Relaxed point defects in MgCdTeSe (R3m)

Each is one defect in a periodic cell, named by the atoms that it adds and removes. Nearby atoms may have rearranged, and its site needn't be the most stable one. Unless it was free, the lattice is the bulk crystal's, which may come from another functional.

One interstitial Cu atom (Cd12CuMg12Se12Te12), relaxed in r2SCAN+rVV10 with the lattice free:
49
Lattice="8.818 -0.0016 0.0067 4.4104 -7.6358 0.0067 -0.0165 0.0096 -21.7936" pbc="T T T"
Mg 8.841 -7.592 -21.777
Se 4.427 -5.043 -21.289
Se 8.839 -5.044 -21.089
Se 2.223 -1.228 -21.095
Se 6.634 -1.228 -21.081
Cd 4.521 -5.098 -18.647
Cd 2.215 -1.273 -18.452
Cd 8.874 -5.015 -18.446
Cd 6.642 -1.233 -18.435
Te 6.689 -6.349 -17.274
Te 11.095 -6.294 -17.283
Te 4.434 -2.557 -17.29
Te 8.831 -2.497 -17.275
Cu 4.505 0.001 -16.437
Mg 6.644 -6.324 -14.464
Mg 11.075 -6.315 -14.469
Mg 4.442 -2.529 -14.476
Mg 8.852 -2.509 -14.466
Se 4.447 -7.598 -13.814
Se 8.863 -7.605 -13.8
Se 2.235 -3.778 -13.812
Se 6.65 -3.784 -13.814
Cd 4.459 -7.593 -11.154
Cd 2.247 -3.785 -11.152
Cd 6.651 -3.797 -11.154
Cd 8.882 -7.615 -11.077
Te 4.447 -5.055 -10.033
Te 8.859 -5.05 -10.032
Te 6.686 -1.258 -10.031
Te 2.238 -1.243 -10.038
Mg 4.453 -5.059 -7.227
Mg 8.861 -5.063 -7.232
Mg 2.251 -1.238 -7.239
Mg 6.657 -1.241 -7.234
Se 6.658 -6.332 -6.561
Se 11.064 -6.334 -6.561
Se 4.452 -2.51 -6.568
Se 8.863 -2.515 -6.596
Cd 8.865 -2.516 -3.958
Cd 6.657 -6.331 -3.907
Cd 11.064 -6.336 -3.907
Cd 4.454 -2.51 -3.914
Te 4.451 -7.62 -2.816
Te 8.86 -7.603 -2.777
Te 2.237 -3.779 -2.823
Te 6.67 -3.776 -2.816
Mg 4.445 -7.622 -0.03
Mg 2.221 -3.77 -0.04
Mg 6.669 -3.77 -0.03
